Relaxed structures from a DFT study of an O vacancy near the interface of amorphous SiO2 on amorphous InGaZnO4

They can include metastable forms and reference structures, such as a clean host or a free molecule. Learned potentials proposed many of the starting structures, and made any amorphous part.

A periodic cell (Ga20In20O149Si35Zn20, charge +2), relaxed in HSE06:
244
Lattice="11 0 0 0 11 0 0 0 26.3236" pbc="T T T"
O 6.938 4.559 0.047
Si 9.403 10.082 0.09
O 4.809 10.3 0.065
O 7.708 9.972 0.151
O 9.843 0.549 0.436
O 6.781 1.897 0.414
O 1.603 7.487 0.51
Zn 8.913 2.142 0.566
O 4.701 3.768 0.604
Zn 0.496 5.805 0.6
Ga 6.349 0.153 0.709
O 2.217 2.511 0.724
O 2.167 10.45 0.802
In 5.447 5.807 0.95
O 9.589 6.044 1.01
O 6.699 7.465 1.164
O 10.055 9.036 1.17
In 8.684 7.598 1.893
Ga 0.956 8.724 1.898
Zn 3.039 3.885 1.976
In 1.92 1.011 2.174
O 9.112 3.212 2.16
O 1.096 4.739 2.212
O 6.094 10.799 2.469
O 4.346 5.422 2.689
Zn 4.632 9.408 2.663
O 2.726 8.472 2.825
Ga 10.733 3.613 2.865
O 10.993 7.493 3.092
O 0.761 10.268 3.114
O 6.046 2.854 3.196
O 0.508 2.029 3.349
O 3.532 10.946 3.321
O 3.182 2.541 3.429
Zn 7.896 2.463 3.405
Zn 3.682 7.009 3.731
O 8.201 8.555 3.672
Ga 5.575 4.515 3.799
Zn 7.428 10.303 3.842
O 7.038 5.62 3.928
Zn 0.821 5.914 3.9
In 5.046 1.225 3.977
Ga 2.264 9.859 4.128
O 8.577 0.841 4.232
O 5.159 8.243 4.207
O 10.369 4.525 4.499
In 10.655 0.617 4.637
Zn 6.857 7.411 4.814
In 9.992 8.18 4.781
O 2.438 6.158 4.951
Ga 2.55 2.215 5.131
O 6.177 10.931 5.25
O 1.757 0.567 5.382
In 8.426 4.931 5.356
O 4.775 4.59 5.453
O 7.294 3.175 5.644
O 2.651 9.032 5.687
O 10.579 9.852 5.743
O 8.639 6.943 5.843
O 4.257 1.906 5.889
Zn 5.062 9.353 5.894
O 0.234 7.019 6.1
O 1.858 3.563 6.232
In 7.913 1.235 6.343
O 10.105 1.847 6.303
Zn 10.861 3.641 6.305
Ga 3.155 4.958 6.271
Ga 1.954 7.522 6.471
Ga 5.633 3.493 6.719
O 6.199 7.942 6.862
In 1.955 10.483 7.212
O 9.43 4.771 7.303
O 3.178 6.433 7.408
O 8.116 10.479 7.45
Ga 9.994 6.633 7.451
O 4.256 10.14 7.521
Ga 4.487 0.959 7.578
O 6.103 1.816 7.625
Zn 9.984 9.84 7.593
O 6.473 4.888 7.744
O 3.948 3.905 7.882
Ga 7.498 8.777 7.857
Zn 5.31 6.61 8.04
O 2.744 1.226 8.177
O 1.618 8.607 8.156
Zn 10.353 1.656 8.314
O 9.204 8.115 8.26
O 8.466 2.209 8.443
Ga 2.396 2.992 8.442
O 0.294 10.964 8.451
Ga 7.911 4.012 8.584
O 0.366 6.138 8.724
O 0.565 3.233 8.756
Ga 6.8 1.439 9.394
In 2.245 6.969 9.368
O 4.341 7.61 9.508
Ga 10.71 4.677 9.582
O 6.805 9.046 9.561
In 4.726 9.59 9.604
O 5.031 0.654 9.707
Zn 4.891 4.176 9.78
O 8.886 4.852 9.931
Zn 0.896 9.629 9.932
O 6.622 3.235 9.967
O 3.18 2.975 10.221
O 3.37 5.583 10.539
O 6.159 5.916 10.564
O 2.84 10.064 10.717
O 7.674 0.679 10.839
In 8.301 9.628 10.823
O 10.26 10.248 10.844
In 3.208 1.064 10.935
O 1.304 7.97 11.084
Ga 7.851 5.763 11.229
Zn 2.237 4.229 11.305
O 0.42 4.947 11.274
Ga 4.699 6.705 11.297
O 9.788 2.44 11.508
O 8.891 7.218 11.665
Ga 10.562 0.796 11.804
In 7.755 2.638 11.779
O 1.292 1.414 11.916
O 4.646 8.409 12.145
In 0.038 6.847 12.307
O 5.799 2.371 12.479
Zn 10.587 3.784 12.643
O 7.609 4.569 12.63
In 2.595 8.844 12.629
O 7.468 9.501 12.751
O 3.622 1.035 13.092
O 4.447 5.578 13.067
O 2.285 4.02 13.223
O 2.101 6.749 13.371
O 9.95 10.98 13.421
Zn 8.436 7.902 13.474
Ga 5.71 9.179 13.515
Zn 7.904 0.196 13.619
Si 5.103 1.487 13.655
O 10.245 5.424 13.673
O 10.33 8.322 13.692
In 1.918 1.999 13.843
Si 2.961 5.433 13.758
In 5.909 4.2 13.853
O 1.371 10.001 13.851
O 5.915 0.102 13.996
O 8.283 2.031 14.027
O 10.954 2.603 14.23
Si 10.806 9.79 14.162
O 6.617 7.736 14.354
O 4.103 9.255 14.593
O 4.924 2.585 14.807
Si 9.509 2.47 14.995
Si 9.717 5.407 15.194
O 3.097 5.09 15.343
O 8.573 6.558 15.382
O 6.241 5.289 15.51
O 9.132 3.946 15.557
Si 6.94 6.684 15.557
O 10.322 9.941 15.728
O 2.449 2.441 16.103
Si 3.963 9.633 16.118
O 9.747 1.476 16.245
O 10.934 5.744 16.184
O 2.937 10.822 16.433
Si 2.969 4.032 16.53
O 7.923 10.726 16.699
Si 9.549 10.95 16.71
O 5.517 10.035 16.902
O 6.608 7.458 16.955
O 4.001 8.292 17.072
Si 2.593 1.2 17.235
O 6.197 1.756 17.248
O 4.383 3.857 17.267
Si 6.615 0.228 17.481
O 1.846 4.553 17.557
Si 5.529 8.383 17.63
Si 0.501 5.465 17.651
Si 5.037 2.606 18.039
O 1.248 1.083 18.053
O 3.825 1.524 18.207
O 10.044 10.744 18.221
O 0.837 6.923 18.261
O 10.434 4.656 18.559
Si 0.002 0.757 19.044
O 6.58 10.983 19.068
O 5.906 8.517 19.167
O 10.148 2.095 19.314
O 5.558 3.129 19.462
O 2.764 8.209 19.618
Si 1.361 7.39 19.703
Si 10.337 3.624 19.8
Si 5.955 9.884 20.085
O 0.529 0.044 20.372
O 3.219 3.896 20.427
O 0.31 8.392 20.427
O 4.407 10.096 20.482
O 0.709 3.619 20.631
O 1.627 6.066 20.568
Si 4.805 3.86 20.701
O 9.114 4.083 20.754
O 5.264 5.407 20.844
Si 3.427 8.887 20.943
Si 1.906 4.57 21.078
Si 0.695 9.722 21.29
O 6.825 9.821 21.4
O 4.202 7.726 21.755
O 2.231 9.556 21.786
O 5.087 3.032 22.045
Si 5.095 6.424 22.095
Si 8.891 3.961 22.349
O 6.578 6.927 22.423
O 7.629 3.015 22.634
O 10.8 9.877 22.592
O 2.031 4.687 22.672
O 8.953 8.062 22.878
Si 6.81 10.397 22.937
O 6.114 0.851 22.986
O 10.257 3.432 23.016
Si 6.183 2.45 23.073
O 8.629 5.415 23.065
O 4.44 5.583 23.332
Si 7.934 6.882 23.258
O 8.378 10.631 23.262
Si 9.504 9.493 23.434
Si 2.992 5.064 23.902
O 6.109 9.356 23.909
O 5.815 2.939 24.564
Si 10.648 3.453 24.593
O 2.427 6.359 24.705
O 0.808 2.359 24.828
O 3.035 3.709 24.799
O 7.641 6.919 24.857
O 9.862 9.432 24.996
O 3.061 0.93 25.123
O 2.896 9.088 25.079
O 10.967 4.936 25.194
O 9.202 3.187 25.319
Si 2.316 2.373 25.432
In 8.76 5.26 25.669
Si 2.805 7.579 25.708
In 6.234 8.43 25.682
Si 3.214 10.482 25.893
Si 6.006 3.229 26.14
O 4.353 7.272 26.204

A periodic cell (Ga20In20O149Si35Zn20, charge +1, net moment 1 μB), relaxed in HSE06:
244
Lattice="11 0 0 0 11 0 0 0 26.3236" pbc="T T T"
O 6.897 4.572 0.034
O 4.802 10.323 0.013
O 7.679 9.982 0.141
Si 9.373 10.098 0.072
O 9.808 0.562 0.432
O 6.753 1.909 0.446
O 1.575 7.504 0.52
Zn 8.881 2.155 0.593
O 4.672 3.775 0.616
Zn 0.458 5.818 0.601
Ga 6.324 0.158 0.714
O 2.189 2.513 0.736
O 2.178 10.464 0.818
In 5.411 5.826 0.939
O 9.55 6.064 1.003
O 6.653 7.493 1.137
O 10.03 9.046 1.146
In 8.636 7.625 1.863
Ga 0.942 8.728 1.91
Zn 3.015 3.888 1.987
In 1.918 1.014 2.196
O 9.079 3.233 2.18
O 1.067 4.744 2.204
O 6.067 10.777 2.471
O 4.33 5.429 2.691
Zn 4.623 9.392 2.717
O 2.73 8.473 2.842
Ga 10.711 3.615 2.871
O 10.986 7.5 3.091
O 0.755 10.264 3.117
O 6.01 2.843 3.201
O 0.468 2.019 3.33
O 3.145 2.54 3.442
Zn 7.87 2.489 3.437
O 3.523 10.942 3.355
O 8.175 8.553 3.654
Ga 5.555 4.512 3.8
Zn 3.667 7.003 3.761
Zn 7.421 10.304 3.846
O 7.021 5.611 3.93
Zn 0.807 5.918 3.899
In 5.045 1.207 4.008
O 8.557 0.849 4.23
Ga 2.247 9.855 4.152
O 5.147 8.226 4.268
O 10.366 4.527 4.508
In 10.637 0.625 4.644
Zn 6.846 7.396 4.843
In 9.96 8.179 4.77
O 2.418 6.142 4.948
Ga 2.553 2.201 5.158
O 6.181 10.904 5.269
O 1.732 0.562 5.392
In 8.416 4.937 5.368
O 4.759 4.581 5.457
O 7.29 3.174 5.62
O 2.609 9.017 5.71
O 10.517 9.859 5.731
O 8.603 6.952 5.832
O 4.252 1.88 5.897
Zn 5.068 9.319 5.961
O 0.186 7.028 6.098
In 7.911 1.246 6.344
O 10.091 1.864 6.303
O 1.867 3.547 6.272
Zn 10.861 3.655 6.324
Ga 3.152 4.978 6.289
Ga 1.891 7.521 6.507
Ga 5.637 3.517 6.734
O 6.221 7.943 6.957
In 1.97 10.483 7.237
O 9.436 4.786 7.299
O 2.993 6.382 7.452
Ga 9.978 6.646 7.474
O 4.248 10.143 7.545
O 8.136 10.534 7.495
Ga 4.496 0.965 7.616
O 6.116 1.833 7.614
Zn 10.008 9.848 7.608
O 6.549 4.901 7.712
O 3.98 3.889 7.883
Ga 7.508 8.849 7.887
O 2.738 1.238 8.164
O 1.584 8.628 8.19
Zn 10.348 1.662 8.32
O 9.198 8.139 8.26
Ga 2.373 3.003 8.392
Zn 5.658 6.621 8.374
O 8.471 2.221 8.462
O 0.3 10.988 8.454
Ga 7.931 4.013 8.598
O 0.546 3.26 8.733
O 0.328 6.186 8.767
Ga 6.806 1.454 9.396
In 2.259 6.967 9.388
O 4.331 7.623 9.515
Ga 10.72 4.694 9.597
O 6.806 9.081 9.594
O 5.021 0.687 9.682
In 4.718 9.605 9.655
Zn 4.817 4.083 9.789
O 8.897 4.871 9.933
O 6.598 3.268 9.95
Zn 0.908 9.624 9.968
O 3.119 2.973 10.193
O 3.439 5.546 10.54
O 6.238 6.083 10.455
O 2.849 10.084 10.737
O 10.26 10.277 10.829
O 7.655 0.699 10.854
In 3.157 1.081 10.944
In 8.303 9.638 10.882
O 1.364 7.974 11.116
Ga 7.885 5.812 11.221
Zn 2.25 4.236 11.328
O 0.443 4.964 11.281
Ga 4.725 6.706 11.309
O 9.756 2.474 11.489
O 8.929 7.252 11.673
Ga 10.54 0.831 11.793
In 7.723 2.656 11.796
O 1.258 1.474 11.913
O 4.677 8.417 12.129
In 0.068 6.876 12.321
O 5.735 2.483 12.432
Zn 10.57 3.809 12.628
O 7.582 4.616 12.595
In 2.651 8.852 12.732
O 7.516 9.473 12.802
O 3.59 1.112 13.076
O 4.475 5.599 13.066
O 2.312 4.034 13.238
O 9.932 0.013 13.401
O 2.126 6.756 13.402
Zn 8.462 7.885 13.526
Ga 5.712 9.179 13.542
Si 5.093 1.53 13.595
O 5.905 0.129 13.74
Zn 7.895 0.195 13.668
O 10.234 5.454 13.662
O 10.367 8.353 13.688
Si 2.993 5.441 13.774
O 1.362 10.088 13.794
In 1.885 2.006 13.871
In 5.933 4.221 13.895
O 8.262 2.058 14.019
Si 10.813 9.836 14.142
O 10.93 2.649 14.209
O 6.608 7.727 14.365
O 4.082 9.247 14.58
O 5.007 2.56 14.817
Si 9.491 2.504 14.987
Si 9.708 5.433 15.187
O 3.148 5.088 15.354
O 8.585 6.602 15.379
O 9.098 3.98 15.534
O 6.278 5.301 15.537
Si 6.94 6.723 15.608
O 10.341 9.986 15.703
O 2.468 2.445 16.083
Si 4.089 9.76 16.121
O 9.781 1.52 16.227
O 10.939 5.721 16.174
O 5.426 10.617 16.398
O 2.834 10.789 16.4
Si 2.994 4.022 16.539
O 7.932 10.79 16.589
Si 9.541 10.987 16.677
O 6.612 7.468 16.998
Si 2.614 1.17 17.209
O 4.161 8.527 17.171
Si 6.559 0.264 17.325
O 4.401 3.853 17.286
O 6.365 1.878 17.396
O 1.852 4.548 17.547
Si 0.501 5.445 17.644
Si 5.28 7.588 17.939
O 1.28 1.149 18.077
O 3.879 1.5 18.14
Si 5.08 2.609 18.061
O 10.06 10.769 18.179
O 0.815 6.905 18.254
O 10.435 4.644 18.562
O 6.489 10.752 18.851
Si 0.007 0.78 19.012
O 10.119 2.096 19.298
O 5.875 8.254 19.31
O 5.493 3.133 19.524
O 2.743 8.121 19.634
Si 1.309 7.372 19.705
Si 10.304 3.614 19.801
Si 5.924 9.737 19.966
O 0.5 0.066 20.355
O 3.148 3.921 20.448
O 0.275 8.415 20.39
O 4.388 10.032 20.407
O 1.49 6.055 20.603
O 0.65 3.593 20.675
Si 4.73 3.867 20.736
O 9.073 4.08 20.749
O 5.2 5.41 20.882
Si 3.405 8.863 20.923
Si 1.831 4.57 21.106
Si 0.672 9.739 21.256
O 6.79 9.859 21.304
O 2.208 9.569 21.741
O 4.131 7.724 21.817
O 4.995 3.05 22.095
Si 5.046 6.435 22.122
Si 8.839 3.968 22.342
O 6.536 6.929 22.433
O 7.559 3.049 22.632
O 10.787 9.873 22.573
O 1.985 4.695 22.699
Si 6.78 10.401 22.842
O 8.926 8.068 22.861
O 6.08 0.854 22.951
O 10.193 3.427 23.028
Si 6.124 2.45 23.074
O 8.598 5.427 23.059
Si 7.902 6.896 23.248
O 8.35 10.643 23.18
O 4.406 5.594 23.374
Si 9.471 9.511 23.394
O 6.11 9.357 23.845
Si 2.951 5.077 23.92
O 5.778 2.904 24.584
Si 10.601 3.46 24.6
O 2.375 6.373 24.718
O 0.768 2.376 24.84
O 2.994 3.727 24.826
O 7.618 6.939 24.851
O 9.815 9.471 24.963
O 3.018 0.946 25.119
O 2.858 9.105 25.079
O 10.922 4.948 25.192
O 9.163 3.196 25.341
Si 2.276 2.386 25.444
In 6.198 8.461 25.639
In 8.721 5.275 25.66
Si 2.769 7.597 25.708
Si 3.196 10.499 25.886
Si 5.973 3.23 26.15
O 4.319 7.29 26.188

A periodic cell (Ga20In20O149Si35Zn20), relaxed in HSE06:
244
Lattice="11 0 0 0 11 0 0 0 26.3236" pbc="T T T"
O 4.766 10.308 0.013
Si 9.306 10.07 0.076
O 7.618 9.951 0.188
O 9.757 0.538 0.39
O 6.734 1.88 0.435
O 4.669 3.736 0.547
O 1.57 7.48 0.525
Zn 8.855 2.143 0.585
Zn 0.445 5.795 0.578
Ga 6.274 0.142 0.728
O 2.178 2.493 0.722
O 2.142 10.441 0.815
In 5.411 5.775 0.907
O 9.542 6.036 0.985
O 6.675 7.425 1.093
O 10.011 9.033 1.133
In 8.639 7.595 1.864
Ga 0.939 8.721 1.909
Zn 2.999 3.868 1.979
In 1.905 1.001 2.199
O 9.053 3.217 2.173
O 1.051 4.726 2.186
O 6.038 10.769 2.488
O 4.32 5.396 2.663
Zn 4.606 9.383 2.747
Ga 10.688 3.605 2.861
O 2.718 8.462 2.851
O 10.97 7.486 3.081
O 0.745 10.251 3.117
O 5.987 2.827 3.2
O 0.434 1.998 3.303
O 3.118 2.53 3.443
O 3.501 10.936 3.357
Zn 7.851 2.489 3.454
O 8.169 8.557 3.632
Ga 5.544 4.5 3.8
Zn 3.663 6.982 3.752
O 7.008 5.6 3.914
Zn 0.801 5.904 3.892
Zn 7.409 10.301 3.859
In 5.028 1.194 4.026
O 8.547 0.846 4.244
Ga 2.227 9.851 4.168
O 5.137 8.205 4.279
O 10.355 4.524 4.492
In 10.63 0.624 4.654
Zn 6.842 7.397 4.832
In 9.948 8.166 4.77
O 2.411 6.137 4.939
Ga 2.549 2.204 5.176
O 6.161 10.885 5.275
O 1.728 0.561 5.4
In 8.409 4.947 5.368
O 4.751 4.579 5.46
O 7.289 3.176 5.602
O 2.627 9.018 5.719
O 10.544 9.841 5.71
O 8.576 6.961 5.804
O 4.244 1.879 5.906
Zn 5.058 9.313 5.994
O 0.181 7.021 6.107
O 10.101 1.87 6.308
O 1.857 3.564 6.254
Zn 10.865 3.663 6.33
Ga 3.14 4.981 6.295
In 7.924 1.266 6.362
Ga 1.884 7.533 6.523
Ga 5.642 3.536 6.747
O 6.233 7.968 6.983
O 9.443 4.799 7.277
In 1.998 10.493 7.261
O 2.989 6.387 7.453
Ga 10.018 6.628 7.518
O 8.184 10.529 7.453
O 6.118 1.849 7.61
Zn 10.046 9.828 7.59
O 4.243 10.164 7.576
Ga 4.492 0.986 7.651
O 6.576 4.92 7.69
O 3.979 3.896 7.902
Ga 7.53 8.871 7.902
O 2.732 1.272 8.179
O 9.217 8.131 8.249
O 1.577 8.63 8.185
Zn 10.352 1.664 8.341
Zn 5.704 6.648 8.4
O 0.308 10.989 8.448
O 8.474 2.245 8.45
Ga 2.383 3.027 8.474
Ga 7.96 4.046 8.602
O 0.552 3.263 8.754
O 0.366 6.164 8.792
Ga 6.791 1.513 9.406
In 2.29 6.988 9.405
O 4.35 7.664 9.508
O 6.853 9.159 9.607
O 5.016 0.737 9.689
Ga 10.783 4.688 9.678
In 4.753 9.642 9.727
Zn 4.814 4.11 9.818
O 6.607 3.326 9.941
O 8.948 4.909 9.919
Zn 0.915 9.666 10.001
O 3.112 3.035 10.264
O 6.307 6.169 10.424
O 3.497 5.579 10.568
O 7.65 0.757 10.841
O 2.855 10.145 10.759
In 8.345 9.741 10.907
O 10.304 10.388 10.864
In 3.163 1.141 11.028
O 1.389 8.011 11.1
Ga 7.942 5.861 11.21
O 0.524 4.988 11.347
Ga 4.791 6.759 11.313
O 9.775 2.533 11.453
Zn 2.366 4.312 11.533
O 8.996 7.286 11.671
In 7.746 2.676 11.816
Ga 10.599 0.929 11.875
O 1.299 1.61 12.006
O 4.769 8.512 12.065
O 5.745 2.523 12.416
In 0.143 6.923 12.368
Zn 10.526 3.883 12.647
O 7.623 4.65 12.561
In 2.709 8.934 12.73
O 7.571 9.529 12.817
O 3.623 1.162 13.096
O 4.6 5.739 13.056
O 9.936 0.064 13.429
O 2.221 6.885 13.398
O 2.492 4.21 13.464
Zn 8.519 7.931 13.512
Ga 5.774 9.214 13.541
Si 5.124 1.566 13.603
O 5.941 0.163 13.731
O 10.245 5.539 13.699
O 10.399 8.401 13.699
Zn 7.92 0.238 13.781
O 1.373 10.129 13.761
In 5.974 4.24 13.88
Si 3.165 5.657 13.901
In 1.926 2.127 14
O 8.24 2.136 14.036
O 10.865 2.706 14.146
Si 10.84 9.888 14.153
O 6.727 7.774 14.4
O 4.099 9.241 14.509
O 5.088 2.587 14.829
Si 9.49 2.568 15.002
Si 9.808 5.476 15.256
O 6.439 5.301 15.49
O 3.524 5.668 15.474
O 8.709 6.661 15.534
O 9.146 4.042 15.59
Si 7.054 6.738 15.63
O 10.357 10.024 15.709
O 2.052 2.086 15.974
Si 4.038 9.7 16.079
O 9.739 1.544 16.221
O 0.131 5.668 16.155
O 5.388 10.545 16.331
O 2.774 10.604 16.48
O 7.9 10.786 16.507
Si 9.51 0.009 16.664
O 6.547 7.383 17.014
O 4.082 8.416 17.049
Si 2.471 1.077 17.121
Si 3.791 5.39 17.067
Si 6.506 0.171 17.285
O 4.595 4.005 17.279
O 6.309 1.774 17.44
O 2.276 5.225 17.695
Si 0.684 5.541 17.656
Si 5.094 7.361 17.768
O 3.773 1.582 17.947
Si 5.009 2.612 17.975
O 1.305 0.933 18.229
O 9.962 10.743 18.18
O 0.461 6.994 18.343
O 10.786 4.465 18.482
O 6.452 10.464 18.739
Si 10.956 0.686 19.045
O 5.571 7.978 19.234
O 10.107 2.04 19.287
O 5.384 3.016 19.507
O 2.543 8.031 19.631
Si 10.415 3.54 19.755
Si 1.083 7.343 19.774
Si 5.794 9.492 19.84
O 4.283 9.91 20.272
O 0.31 0 20.454
O 3.129 3.999 20.462
O 1.28 5.975 20.601
O 0.128 8.371 20.566
O 0.686 3.444 20.737
Si 4.705 3.813 20.713
O 9.167 4.095 20.656
O 5.255 5.336 20.859
Si 3.301 8.777 20.858
Si 1.775 4.54 21.124
O 6.634 9.636 21.213
Si 0.608 9.709 21.353
O 4.048 7.633 21.742
O 2.174 9.539 21.728
O 4.953 3.006 22.084
Si 5.017 6.385 22.068
Si 8.836 3.933 22.234
O 6.482 6.933 22.412
O 7.552 2.991 22.476
O 1.932 4.705 22.714
O 10.825 9.83 22.738
Si 6.723 10.298 22.707
O 6.076 0.784 22.784
O 8.919 7.997 22.813
Si 6.135 2.376 22.977
O 10.154 3.399 22.996
O 8.536 5.375 22.959
O 8.31 10.546 22.978
Si 7.869 6.843 23.187
O 4.382 5.554 23.333
Si 9.413 9.448 23.369
O 6.096 9.344 23.828
Si 2.939 5.047 23.908
O 5.844 2.799 24.518
Si 10.569 3.443 24.564
O 2.382 6.329 24.743
O 0.745 2.37 24.824
O 2.99 3.683 24.793
O 7.601 6.888 24.795
O 9.626 9.412 24.958
O 2.979 0.912 25.108
O 2.837 9.075 25.08
O 10.888 4.938 25.152
O 9.145 3.174 25.324
Si 2.253 2.361 25.427
In 8.709 5.26 25.636
In 6.209 8.43 25.613
Si 2.768 7.568 25.715
Si 3.165 10.473 25.884
Si 5.973 3.184 26.082
O 4.321 7.272 26.188
O 6.885 4.533 26.291
